Relaxed structures from a DFT study of an N dangling bond (backed by two Si) near the interface of Si3N4 on Si(001)

They can include metastable forms and reference structures, such as a clean host or a free molecule. Learned potentials proposed many of the starting structures, and made any amorphous part.

A reaction's end (H19N72Si163, charge +1), relaxed in r2SCAN:
254
Lattice="11.5491 0 0 0 11.5491 0 0.5542 0.4135 28.1478" pbc="T T T"
N 6.863 3.528 0.023
N 11.402 5.028 0.092
Si 6.565 8.949 0.055
N 6.555 10.638 0.118
H 0.116 5.987 0.288
N 4.044 3.932 0.468
N 4.159 0.22 0.572
Si 9.714 0.453 0.803
Si 9.929 4.553 0.988
Si 9.718 8.463 0.977
Si 2.487 3.46 1.156
Si 5.648 3.796 1.218
Si 2.552 11.517 1.244
Si 2.813 7.726 1.325
Si 5.647 11.415 1.416
Si 5.209 7.83 1.547
Si 9.969 2.364 2.221
Si 2.127 5.665 2.345
Si 9.766 6.387 2.378
Si 5.888 5.806 2.511
Si 9.627 10.203 2.485
Si 5.995 1.916 2.581
Si 2.164 9.635 2.578
Si 2.269 1.803 2.71
Si 5.717 9.676 2.93
Si 8.037 2.161 3.728
Si 0.184 6.054 3.701
Si 0.202 2.146 3.791
Si 7.872 6.049 3.776
Si 0.098 9.884 3.767
Si 3.967 5.77 3.888
Si 7.823 9.848 3.956
Si 4.148 1.929 4.059
Si 3.84 9.732 4.221
Si 0.18 4.108 5.11
Si 7.928 4.078 5.119
Si 0.164 7.926 5.14
Si 0.163 0.222 5.196
Si 7.892 0.269 5.228
Si 7.851 7.886 5.244
Si 4.046 3.926 5.302
Si 3.949 7.699 5.319
Si 4.005 0.12 5.495
Si 9.826 4.059 6.517
Si 9.807 0.179 6.602
Si 2.06 4.03 6.562
Si 6.018 4.031 6.561
Si 2.018 7.846 6.611
Si 5.929 7.838 6.6
Si 9.808 7.859 6.553
Si 2.011 0.201 6.688
Si 6.011 0.185 6.686
Si 9.809 2.151 7.916
Si 9.81 5.949 7.935
Si 5.974 2.147 7.98
Si 2.035 2.153 7.984
Si 2.05 5.932 7.956
Si 5.965 5.931 7.958
Si 2.064 9.766 7.973
Si 5.97 9.755 7.974
Si 9.803 9.768 7.951
Si 4.004 2.155 9.292
Si 7.907 2.15 9.316
Si 11.683 2.151 9.347
Si 7.884 5.948 9.311
Si 11.708 5.932 9.335
Si 4.004 5.957 9.28
Si 7.882 9.739 9.339
Si 4.016 9.774 9.302
Si 11.713 9.745 9.35
Si 4.013 0.185 10.591
Si 7.888 0.184 10.601
Si 11.712 0.176 10.622
Si 3.994 4.072 10.675
Si 7.877 4.067 10.713
Si 11.712 4.062 10.739
Si 4.01 7.845 10.692
Si 7.869 7.819 10.737
Si 11.723 7.817 10.743
Si 5.945 0.223 11.917
Si 2.1 0.204 11.952
Si 5.908 4.087 12.037
Si 9.796 11.672 11.963
Si 2.107 4.082 12.091
Si 9.794 4.073 12.088
Si 2.115 7.831 12.115
Si 5.912 7.828 12.092
Si 9.794 7.784 12.104
Si 2.143 2.104 13.344
Si 5.876 2.129 13.305
Si 9.804 2.06 13.262
Si 2.071 9.854 13.323
Si 5.969 9.868 13.269
Si 9.794 9.758 13.35
Si 2.137 5.933 13.595
Si 5.877 5.915 13.553
Si 9.799 5.92 13.59
Si 7.848 2.022 14.517
Si 11.727 2.025 14.586
Si 4.041 10.019 14.566
Si 7.856 9.734 14.665
Si 11.707 9.776 14.709
Si 4.02 2.192 14.784
Si 7.806 5.85 14.913
Si 11.761 5.93 14.982
Si 4.022 5.932 15.108
Si 7.83 11.716 15.903
Si 4.115 8.223 15.975
Si 11.647 11.725 16.01
Si 4.007 0.278 16.118
Si 7.862 3.745 16.066
Si 11.723 3.795 16.09
Si 7.763 7.868 16.143
Si 11.839 7.979 16.246
Si 3.996 3.812 16.558
H 9.607 9.785 17.149
Si 9.672 0.665 17.244
Si 9.797 3.151 17.257
Si 9.736 8.292 17.302
Si 2.354 8.684 17.401
Si 6.019 11.698 17.377
Si 1.992 11.787 17.397
Si 5.905 8.534 17.463
Si 6.167 3.219 17.629
Si 1.818 3.319 17.723
N 6.068 10.136 18.183
N 2.101 10.254 18.274
N 6.273 1.55 18.447
N 1.642 1.649 18.483
N 2.772 7.442 18.561
H 6.383 6.667 18.793
N 5.664 7.385 18.751
N 9.815 3.98 18.874
N 6.656 4.333 18.94
H 11.582 7.184 18.915
H 6.81 10.101 18.893
N 1.343 4.524 18.952
N 4.028 5.109 19.437
Si 4.187 6.844 19.409
Si 9.912 11.136 19.356
Si 1.356 7.34 19.549
N 11.118 9.886 19.467
Si 8.23 4.064 19.649
Si 9.812 8.7 19.608
H 10.101 1.742 19.846
Si 11.337 4.252 19.75
Si 1.233 10.149 19.799
Si 0.797 1.368 20.027
N 10.639 0.924 20.125
N 8.738 10.073 20.112
Si 6.401 1.674 20.197
Si 5.377 4.306 20.182
Si 2.485 4.907 20.262
N 7.828 2.602 20.601
N 1.631 8.738 20.565
N 5.113 2.711 20.7
N 0.483 2.917 20.654
N 1.744 6.334 20.827
N 1.546 11.541 20.831
H 3.996 10.267 20.858
N 9.285 7.754 20.985
H 6.133 8.677 21.013
N 8.411 5.029 21.079
N 4.162 7.17 21.19
N 10.944 5.059 21.296
N 5.992 0.559 21.497
Si 2.586 7.728 21.538
H 6.501 5.827 21.589
Si 8.343 9.217 21.592
H 9.904 1.792 21.736
N 5.801 5.099 21.669
Si 9.587 6.16 21.693
N 6.618 9.215 21.732
N 3.099 4.375 21.811
N 3.98 10.4 21.871
Si 11.307 3.523 22.041
Si 8.253 3.58 21.965
Si 4.891 1.794 22.152
Si 4.295 5.704 22.216
Si 2.647 11.473 22.236
N 9.798 2.638 22.319
Si 5.694 10.567 22.285
N 3.174 1.575 22.36
H 11.609 8.735 22.453
Si 2.526 3.111 22.838
H 11.084 11.369 22.817
N 11.315 7.966 23.044
N 2.418 8.075 23.124
N 0.832 3.049 23.22
N 8.972 9.542 23.218
N 9.293 6.427 23.419
N 8.112 3.817 23.668
N 8.222 0.933 23.847
N 5.456 2.042 23.808
Si 9.83 8.095 23.829
N 2.095 10.834 23.808
N 10.896 11.515 23.807
Si 9.099 2.382 23.933
N 4.225 5.941 23.918
Si 1.109 7.429 23.939
N 6.05 10.817 23.994
N 1.359 5.784 24.098
H 4.442 7.919 24.233
Si 9.232 11.061 24.181
Si 2.674 9.243 24.327
Si 6.578 0.87 24.444
N 3.086 3.527 24.38
Si 8.419 5.347 24.492
H 0.606 5.285 24.567
N 4.309 8.817 24.689
Si 2.831 5.205 24.753
Si 0.806 11.535 24.787
Si 12.015 2.749 24.85
N 7.05 6.285 24.883
N 10.302 2.529 25.043
Si 5.498 5.638 25.025
Si 4.473 2.793 25.074
N 1.407 8.432 25.331
Si 5.566 9.76 25.288
N 1.304 1.481 25.534
N 10.102 8.4 25.55
N 5.248 4.134 25.791
N 8.807 10.831 25.849
N 11.961 4.084 25.908
N 9.126 4.877 26.009
N 6.582 1.005 26.181
N 11.893 10.713 26.157
N 3.932 1.723 26.309
Si 10.321 3.722 26.255
N 6.989 8.833 26.271
Si 11.67 9.035 26.274
Si 6.777 7.072 26.446
Si 8.82 9.219 26.357
N 2.823 5.337 26.49
N 4.752 10.574 26.515
N 5.201 6.515 26.569
Si 5.042 0.626 27.004
Si 2.317 1.712 26.95
H 4.058 10.026 27.006
Si 8.005 11.933 27.033
Si 4.451 5.058 27.078
Si 1.429 4.575 27.173
H 10.264 3.225 27.623
Si 8.593 5.077 27.689
N 7.808 6.58 27.68
Si 12.003 11.073 27.839
N 9.049 1.323 27.883
N 2.068 3.178 27.939
H 2.991 8.326 28.04
N 11.607 9.242 28.035
N 2.044 11.879 27.997
H 7.757 2.973 28.12
H 8.39 7.31 28.08
N 8.846 9.001 28.064

A reaction's end (H19N72Si163, charge +1), relaxed in r2SCAN:
254
Lattice="11.5491 0 0 0 11.5491 0 0.5542 0.4135 28.1478" pbc="T T T"
N 6.824 3.51 0.02
N 11.369 5.009 0.064
Si 6.538 8.935 0.062
N 6.532 10.624 0.127
H 0.068 5.977 0.234
N 4.01 3.922 0.461
N 4.138 0.222 0.578
Si 9.693 0.44 0.796
Si 9.911 4.532 0.986
Si 9.697 8.441 0.983
Si 2.451 3.455 1.147
Si 5.613 3.788 1.217
Si 2.798 7.725 1.333
Si 2.532 11.517 1.25
Si 5.628 11.411 1.42
Si 5.191 7.824 1.56
Si 9.961 2.352 2.22
Si 2.111 5.665 2.347
Si 9.759 6.371 2.378
Si 5.874 5.799 2.512
Si 9.618 10.193 2.483
Si 5.981 1.915 2.583
Si 2.155 9.637 2.587
Si 2.255 1.806 2.712
Si 5.709 9.676 2.936
Si 8.03 2.166 3.725
Si 0.178 6.059 3.707
Si 0.195 2.152 3.797
Si 7.865 6.048 3.774
Si 0.093 9.89 3.774
Si 3.957 5.774 3.891
Si 7.819 9.853 3.958
Si 4.138 1.937 4.06
Si 3.835 9.739 4.229
Si 0.19 4.117 5.119
Si 7.935 4.082 5.119
Si 0.172 7.932 5.149
Si 0.169 0.231 5.202
Si 7.899 0.279 5.226
Si 7.859 7.891 5.241
Si 4.052 3.934 5.307
Si 3.954 7.705 5.323
Si 4.009 0.13 5.498
Si 9.836 4.072 6.52
Si 9.815 0.195 6.604
Si 2.075 4.046 6.575
Si 6.03 4.044 6.561
Si 2.032 7.857 6.624
Si 5.941 7.855 6.598
Si 9.816 7.872 6.557
Si 2.022 0.218 6.695
Si 6.022 0.204 6.683
Si 9.829 2.168 7.92
Si 9.832 5.963 7.94
Si 2.061 2.17 7.996
Si 5.997 2.164 7.981
Si 2.084 5.947 7.978
Si 5.993 5.95 7.954
Si 2.087 9.785 7.98
Si 5.994 9.777 7.97
Si 9.822 9.786 7.951
Si 4.038 2.18 9.304
Si 7.929 2.173 9.318
Si 0.183 5.952 9.342
Si 4.056 5.983 9.299
Si 7.907 5.97 9.312
Si 4.048 9.806 9.303
Si 7.905 9.767 9.339
Si 11.706 2.175 9.352
Si 0.186 9.77 9.351
Si 4.057 0.211 10.604
Si 7.923 0.211 10.607
Si 11.744 0.202 10.626
Si 4.062 4.095 10.694
Si 7.908 4.09 10.715
Si 11.746 4.084 10.748
Si 7.904 7.846 10.731
Si 11.756 7.845 10.742
Si 4.07 7.889 10.7
Si 5.993 0.247 11.938
Si 2.136 0.241 11.951
Si 9.833 11.71 11.971
Si 2.164 4.129 12.076
Si 5.975 4.092 12.086
Si 9.819 4.104 12.09
Si 9.823 7.821 12.1
Si 2.164 7.872 12.094
Si 5.975 7.879 12.116
Si 9.843 2.099 13.273
Si 2.215 2.158 13.322
Si 9.832 9.794 13.349
Si 2.124 9.884 13.312
Si 6.066 9.917 13.319
Si 5.966 2.118 13.369
Si 2.191 5.986 13.572
Si 5.926 5.96 13.561
Si 9.829 5.959 13.58
Si 11.799 2.145 14.542
Si 7.947 1.999 14.62
Si 4.101 10.03 14.55
Si 11.752 9.821 14.682
Si 4.069 2.199 14.798
Si 7.961 9.832 14.755
Si 7.848 5.919 14.924
Si 11.807 6.007 14.935
Si 4.063 5.964 15.1
Si 11.786 0.267 15.893
Si 4.148 8.248 15.975
Si 4.114 0.26 16.11
Si 7.865 3.807 16.057
Si 11.78 3.919 16.064
Si 8.091 11.755 16.148
Si 7.824 7.934 16.178
Si 11.851 8.024 16.224
Si 4.026 3.845 16.547
Si 9.831 3.34 17.199
H 9.734 9.877 17.314
Si 2.069 11.779 17.326
Si 10.087 0.951 17.367
Si 9.787 8.37 17.359
Si 2.345 8.669 17.365
Si 6.116 11.691 17.397
Si 5.928 8.544 17.477
Si 6.176 3.231 17.632
Si 1.856 3.359 17.7
N 6.068 10.137 18.219
N 1.959 10.242 18.22
N 6.265 1.562 18.449
N 1.714 1.675 18.358
N 2.797 7.396 18.498
N 5.675 7.362 18.729
N 9.751 4.103 18.827
H 6.426 6.684 18.831
H 11.647 7.251 18.892
N 10.646 0.644 19.04
N 6.634 4.329 18.959
N 1.313 4.44 19.026
H 6.776 10.084 18.962
N 4.007 5.086 19.44
Si 4.201 6.814 19.381
Si 1.416 7.362 19.535
Si 0.656 1.295 19.706
Si 8.207 4.051 19.664
Si 11.255 4.192 19.731
Si 9.736 8.644 19.687
Si 1.206 10.117 19.809
N 11.087 9.709 19.926
Si 6.373 1.651 20.198
Si 5.348 4.268 20.182
N 8.645 10.003 20.201
Si 10.03 11.042 20.157
Si 2.46 4.913 20.269
N 11.703 2.691 20.513
N 1.842 8.764 20.495
N 7.79 2.578 20.605
N 5.072 2.674 20.691
N 1.408 11.581 20.744
N 1.743 6.354 20.825
H 3.931 10.219 20.841
N 9.155 7.658 21.018
N 8.387 4.977 21.118
N 4.196 7.125 21.185
H 5.952 8.498 21.228
N 10.932 4.963 21.297
N 5.958 0.525 21.494
Si 2.637 7.723 21.531
H 10.068 11.724 21.465
H 6.484 5.756 21.607
N 5.782 5.028 21.687
Si 9.568 6.09 21.725
Si 8.219 9.103 21.655
H 9.708 1.73 21.765
N 3.058 4.353 21.805
N 6.499 9.149 21.793
N 3.899 10.41 21.844
Si 11.223 3.375 21.972
Si 8.18 3.54 21.993
Si 4.849 1.759 22.141
Si 4.28 5.658 22.215
Si 2.549 11.485 22.176
N 3.13 1.556 22.332
N 9.705 2.571 22.344
Si 5.613 10.547 22.29
H 11.534 8.723 22.43
Si 2.485 3.082 22.817
H 11.038 11.289 22.869
N 11.269 7.934 23.011
N 0.784 2.968 23.149
N 2.395 8.066 23.104
N 8.901 9.474 23.252
N 9.294 6.364 23.454
N 8.052 3.776 23.701
N 5.405 2.018 23.8
Si 9.801 8.046 23.844
N 2.022 10.826 23.762
N 10.84 11.456 23.849
N 8.17 0.89 23.87
N 4.197 5.916 23.91
Si 1.079 7.41 23.899
Si 9.039 2.343 23.965
N 5.978 10.805 24.001
N 1.334 5.766 24.057
Si 9.175 11.012 24.199
H 4.381 7.9 24.263
Si 2.624 9.242 24.301
N 3.029 3.5 24.366
Si 6.524 0.846 24.451
H 0.567 5.261 24.491
Si 8.39 5.302 24.515
Si 2.793 5.185 24.735
N 4.254 8.81 24.695
Si 11.987 2.725 24.808
Si 0.763 11.512 24.794
N 7.025 6.256 24.889
N 10.275 2.503 25.036
Si 5.469 5.613 25.021
Si 4.423 2.77 25.064
N 1.362 8.414 25.296
Si 5.517 9.743 25.298
N 1.264 1.462 25.525
N 10.078 8.373 25.56
N 5.202 4.109 25.78
N 11.942 4.066 25.863
N 8.77 10.8 25.869
N 9.1 4.834 26.028
N 6.544 0.987 26.187
N 11.895 10.683 26.171
N 3.891 1.701 26.304
Si 10.313 3.693 26.251
N 6.954 8.809 26.28
Si 11.645 9.008 26.273
Si 6.747 7.048 26.45
Si 8.79 9.187 26.368
N 2.788 5.323 26.471
N 4.719 10.556 26.536
N 5.169 6.492 26.561
Si 2.276 1.695 26.945
Si 5.006 0.614 27.009
H 4.016 10.013 27.021
Si 7.974 11.915 27.038
Si 1.395 4.556 27.144
Si 4.413 5.04 27.068
H 10.307 3.212 27.627
Si 8.565 5.05 27.699
N 7.782 6.555 27.68
Si 11.985 11.048 27.848
N 9.026 1.312 27.877
N 2.032 3.167 27.928
H 2.979 8.329 28.048
N 11.585 9.213 28.038
N 2.019 11.87 28.006
H 7.714 2.954 28.12
H 8.352 7.287 28.092
N 8.818 8.976 28.075

A reaction's end (H19N72Si163, charge +1), relaxed in r2SCAN:
254
Lattice="11.5491 0 0 0 11.5491 0 0.5542 0.4135 28.1478" pbc="T T T"
N 6.867 3.527 0.027
N 11.405 5.03 0.101
Si 6.564 8.947 0.053
N 6.555 10.636 0.122
H 0.12 5.988 0.295
N 4.045 3.931 0.472
N 4.16 0.22 0.577
Si 9.716 0.45 0.806
Si 9.926 4.556 0.985
Si 9.717 8.461 0.978
Si 2.487 3.458 1.156
Si 5.649 3.795 1.218
Si 2.554 11.515 1.247
Si 2.815 7.722 1.327
Si 5.649 11.412 1.418
Si 5.21 7.828 1.548
Si 9.97 2.365 2.22
Si 2.127 5.662 2.346
Si 9.766 6.387 2.38
Si 5.888 5.804 2.511
Si 9.629 10.2 2.487
Si 5.997 1.914 2.581
Si 2.165 9.632 2.579
Si 2.27 1.801 2.712
Si 5.718 9.673 2.932
Si 8.04 2.158 3.727
Si 0.184 6.052 3.701
Si 0.202 2.144 3.79
Si 7.873 6.047 3.775
Si 0.099 9.88 3.767
Si 3.968 5.768 3.888
Si 7.824 9.845 3.956
Si 4.15 1.926 4.058
Si 3.841 9.729 4.222
Si 0.181 4.105 5.108
Si 7.93 4.075 5.116
Si 0.166 7.923 5.14
Si 0.164 0.22 5.194
Si 7.894 0.267 5.226
Si 7.852 7.883 5.243
Si 4.047 3.923 5.301
Si 3.95 7.695 5.318
Si 4.006 0.117 5.495
Si 9.827 4.056 6.515
Si 9.809 0.176 6.6
Si 2.061 4.027 6.559
Si 6.021 4.027 6.557
Si 2.02 7.843 6.61
Si 5.93 7.835 6.598
Si 9.809 7.856 6.551
Si 2.012 0.198 6.686
Si 6.013 0.182 6.684
Si 9.81 2.148 7.913
Si 9.811 5.945 7.932
Si 9.804 9.764 7.948
Si 5.976 2.144 7.977
Si 2.036 2.15 7.981
Si 2.051 5.928 7.952
Si 5.968 5.927 7.953
Si 2.065 9.764 7.971
Si 5.971 9.752 7.971
Si 7.908 2.147 9.312
Si 11.684 2.148 9.344
Si 4.006 2.152 9.288
Si 7.886 5.944 9.306
Si 11.709 5.928 9.331
Si 4.007 5.951 9.273
Si 7.883 9.736 9.336
Si 11.714 9.741 9.347
Si 4.018 9.771 9.299
Si 4.015 0.182 10.585
Si 7.89 0.181 10.597
Si 11.713 0.172 10.619
Si 3.996 4.07 10.67
Si 7.879 4.064 10.709
Si 11.713 4.059 10.736
Si 4.013 7.838 10.683
Si 7.869 7.814 10.732
Si 11.724 7.812 10.739
Si 2.102 0.198 11.945
Si 5.947 0.218 11.912
Si 5.91 4.085 12.033
Si 9.797 11.668 11.96
Si 2.111 4.08 12.085
Si 9.795 4.07 12.085
Si 2.12 7.824 12.105
Si 5.912 7.822 12.085
Si 9.793 7.78 12.098
Si 2.15 2.101 13.333
Si 5.878 2.126 13.298
Si 9.806 2.058 13.258
Si 2.08 9.845 13.311
Si 9.794 9.753 13.344
Si 5.968 9.861 13.26
Si 5.876 5.911 13.55
Si 2.139 5.93 13.591
Si 9.799 5.917 13.586
Si 7.849 2.018 14.515
Si 11.736 2.024 14.575
Si 4.044 10.013 14.563
Si 7.853 9.723 14.654
Si 11.716 9.761 14.689
Si 4.023 2.184 14.776
Si 7.806 5.853 14.909
Si 11.761 5.938 14.976
Si 4.022 5.931 15.105
Si 7.822 11.703 15.891
Si 4.119 8.22 15.975
Si 11.669 11.709 15.98
Si 4.012 0.274 16.116
Si 7.838 3.749 16.068
Si 11.732 3.802 16.081
Si 7.767 7.867 16.144
Si 11.842 7.984 16.247
Si 3.994 3.804 16.547
H 9.607 9.797 17.129
Si 9.689 0.607 17.204
Si 9.793 3.062 17.154
Si 9.738 8.307 17.304
Si 2.361 8.686 17.402
Si 6.021 11.692 17.382
Si 1.994 11.779 17.39
Si 5.907 8.53 17.465
Si 6.149 3.199 17.633
Si 1.823 3.308 17.713
N 6.069 10.131 18.183
N 2.108 10.254 18.273
N 6.272 1.541 18.455
N 1.623 1.643 18.47
N 2.778 7.446 18.56
H 6.395 6.681 18.819
N 5.667 7.386 18.753
N 6.634 4.323 18.934
N 1.369 4.526 18.939
H 11.591 7.18 18.901
H 6.798 10.099 18.906
N 9.84 3.643 18.971
H 9.936 2.66 19.381
N 4.031 5.112 19.433
Si 4.19 6.848 19.416
Si 9.916 11.187 19.369
Si 1.36 7.344 19.545
N 11.121 9.918 19.452
Si 9.815 8.739 19.611
Si 8.151 4.015 19.698
Si 11.441 4.24 19.813
Si 1.235 10.157 19.801
Si 0.806 1.381 20.029
N 10.621 1.016 20.074
N 8.752 10.116 20.132
Si 6.38 1.664 20.217
Si 5.358 4.298 20.197
Si 2.504 4.909 20.274
N 7.787 2.599 20.64
N 1.621 8.739 20.561
N 5.086 2.702 20.698
N 0.567 2.921 20.703
N 1.748 6.335 20.818
N 1.553 11.547 20.828
H 3.997 10.275 20.864
H 10.235 1.372 20.958
N 9.286 7.769 20.971
H 6.135 8.676 21.019
N 8.421 5.024 21.056
N 4.16 7.176 21.191
N 10.958 5.06 21.267
N 5.971 0.553 21.505
Si 2.582 7.733 21.539
H 6.518 5.811 21.59
Si 8.346 9.231 21.601
N 5.795 5.106 21.664
Si 9.594 6.163 21.675
N 6.62 9.223 21.729
N 3.109 4.382 21.82
N 3.974 10.393 21.879
Si 8.314 3.568 21.997
Si 11.264 3.482 22.074
Si 4.88 1.794 22.167
Si 4.3 5.714 22.228
Si 2.647 11.475 22.245
N 9.802 2.72 22.349
Si 5.688 10.564 22.298
N 3.166 1.577 22.37
H 11.602 8.74 22.478
Si 2.515 3.115 22.846
H 11.082 11.391 22.824
N 11.308 7.951 23.043
N 2.411 8.074 23.124
N 0.832 3.054 23.241
N 8.973 9.538 23.224
N 9.282 6.413 23.402
N 8.034 3.802 23.693
N 5.449 2.034 23.816
Si 9.821 8.082 23.831
N 2.095 10.832 23.812
N 10.9 11.504 23.818
N 8.227 0.933 23.851
Si 9.124 2.39 23.902
N 4.228 5.948 23.926
Si 1.105 7.421 23.942
N 6.051 10.817 24.002
N 1.362 5.78 24.101
Si 9.231 11.069 24.186
H 4.437 7.914 24.25
Si 2.67 9.241 24.329
Si 6.591 0.874 24.447
N 3.093 3.53 24.382
Si 8.4 5.323 24.482
H 0.608 5.271 24.559
N 4.305 8.82 24.691
Si 2.833 5.203 24.759
Si 0.807 11.534 24.794
Si 12.001 2.742 24.862
N 7.05 6.293 24.886
Si 5.503 5.636 25.03
N 10.292 2.506 25.065
Si 4.475 2.792 25.079
N 1.403 8.428 25.331
Si 5.562 9.762 25.294
N 1.305 1.479 25.542
N 10.098 8.393 25.551
N 5.248 4.135 25.798
N 11.95 4.08 25.919
N 8.81 10.83 25.855
N 9.12 4.878 26.006
N 6.583 1.003 26.187
N 11.896 10.708 26.163
N 3.932 1.725 26.318
Si 10.307 3.714 26.256
N 6.986 8.834 26.279
Si 11.666 9.031 26.275
Si 6.777 7.072 26.449
Si 8.82 9.218 26.359
N 2.82 5.336 26.496
N 4.749 10.575 26.522
N 5.201 6.515 26.574
Si 5.043 0.627 27.007
Si 2.316 1.711 26.954
H 4.05 10.03 27.008
Si 8.006 11.932 27.036
Si 4.449 5.059 27.082
Si 1.423 4.574 27.175
H 10.247 3.236 27.632
Si 8.592 5.078 27.683
N 7.805 6.579 27.686
Si 12.005 11.069 27.843
N 9.046 1.319 27.897
N 2.066 3.178 27.945
H 2.989 8.321 28.043
N 11.606 9.236 28.038
N 2.045 11.877 28.003
H 7.76 2.972 28.123
H 8.39 7.308 28.083
N 8.845 8.999 28.067
